Relaxed crystal structures

Sr2Ga2O5 (Pbca), relaxed in r2SCAN:
{"group": "Pbca", "cell": {"a": 9.646, "b": 10.708, "c": 9.983}, "sites": [["Sr", "8c", 0.0061, 0.2489, 0.0055], ["Sr", "8c", 0.2487, 0.2275, 0.2458], ["Ga", "8c", 0.0379, 0.0303, 0.7361], ["Ga", "8c", 0.2329, 0.5047, 0.9659], ["O", "8c", 0.0106, 0.6925, 0.7334], ["O", "8c", 0.0903, 0.0617, 0.3588], ["O", "8c", 0.1086, 0.5605, 0.3808], ["O", "8c", 0.1928, 0.068, 0.628], ["O", "8c", 0.2434, 0.6742, 0.9868]]}

Sr4Cu2O7 (C2/m), relaxed in r2SCAN:
{"group": "C2/m", "cell": {"a": 12.945, "b": 3.848, "c": 7.53, "beta": 106.98}, "sites": [["Sr", "4i", 0.6368, 0, 0.0683], ["Sr", "4i", 0.6511, 0, 0.5758], ["Cu", "4i", -0.0029, 0, 0.2577], ["O", "2a", 0, 0, 0], ["O", "4i", 0.4981, 0, 0.2769], ["O", "4i", 0.1505, 0, 0.3453], ["O", "4i", 0.8418, 0, 0.1874]]}

Sr2PdO3 (Immm), relaxed in r2SCAN:
{"group": "Immm", "cell": {"a": 3.533, "b": 4, "c": 12.797}, "sites": [["Sr", "4i", 0, 0, 0.353], ["Pd", "2a", 0, 0, 0], ["O", "2d", 0.5, 0, 0.5], ["O", "4i", 0, 0, 0.1602]]}
